Relaxed point defects in Sc2Ge2O7 (Fd-3m)

Each is one defect in a periodic cell, named by the atoms that it adds and removes. Nearby atoms may have rearranged, and its site needn't be the most stable one. Unless it was free, the lattice is the bulk crystal's, which may come from another functional.

One interstitial P atom (Ge16O56PSc16, charge +4, atomic moments summing to 0.8 μB), loosely relaxed in r2SCAN:
89
Lattice="0 9.6072 0 -9.6072 0 0 0 0 9.6072" pbc="T T T"
Sc -4.835 4.87 0.033
O -6.356 8.644 0.685
O -1.067 3.405 0.817
O -8.767 7.779 0.846
O -1.74 0.855 1.087
O -5.608 1.298 1.192
O -8.325 4.086 1.237
O -0.867 5.831 1.247
O -3.592 5.986 1.246
O -6.367 6.139 1.216
O -3.485 3.155 1.254
O -3.899 8.731 1.276
O -8.669 1.125 1.362
O -5.917 3.727 1.609
O -1.377 8.316 1.87
P -0.321 0.029 1.965
Ge -9.594 7.005 2.327
Ge -4.768 2.501 2.403
Sc -2.418 4.745 2.429
Ge -7.108 4.926 2.409
Ge -2.793 9.575 2.385
Sc -6.967 0.197 2.463
Sc -9.369 2.769 2.529
Sc -4.763 7.125 2.542
O -8.944 8.774 3.039
O -0.996 0.767 3.242
O -8.249 6.206 3.203
O -3.588 1.279 3.276
O -5.987 1.728 3.571
O -3.969 3.651 3.635
O -5.916 5.646 3.639
O -5.989 8.461 3.613
O -1.166 3.627 3.676
O -7.915 3.769 3.651
O -1.095 6.393 3.67
O -3.254 8.438 3.706
O -8.368 1.346 4.001
O -3.526 6.031 4.052
Ge -9.521 0.098 4.797
Ge -7.147 2.493 4.838
Ge -4.744 4.831 4.845
Ge -2.319 7.235 4.835
Sc -4.77 0.013 4.896
Sc -2.446 2.561 4.929
Sc -0.015 4.854 4.914
Sc -7.01 7.159 4.901
O -1.067 8.441 5.474
O -5.952 3.655 5.638
O -8.202 8.844 5.683
O -0.796 1.301 5.838
O -6.335 1.238 5.956
O -8.372 3.248 6.028
O -3.557 4.037 6.037
O -8.341 6.02 6.008
O -5.522 6.04 6.028
O -3.579 1.237 6.055
O -1.569 6.033 6.067
O -3.486 8.012 6.091
O -1.169 3.648 6.443
O -5.891 8.434 6.395
Ge -7.147 0.001 7.065
Ge -9.602 2.405 7.153
Sc -7.174 4.804 7.214
Sc -0.018 7.054 7.234
Ge -4.748 7.217 7.242
Sc -4.782 2.408 7.257
Ge -2.386 4.799 7.258
Sc -2.499 9.594 7.295
O -8.387 1.158 7.84
O -3.567 6.008 8.05
O -8.005 8.324 8.154
O -1.191 1.541 8.333
O -6.034 0.848 8.352
O -5.999 3.61 8.448
O -3.155 3.583 8.435
O -5.971 6.436 8.421
O -1.243 8.321 8.356
O -8.791 3.487 8.459
O -1.176 5.556 8.451
O -4.033 8.414 8.465
O -8.359 5.887 8.75
O -3.626 1.185 8.854
Sc -9.439 9.516 9.154
Sc -7.18 2.432 9.528
Sc -2.434 7.083 9.545
Ge -7.252 7.204 9.544
Ge -4.925 0.013 9.584
Ge -2.36 2.356 9.59
Ge -9.579 4.723 9.605
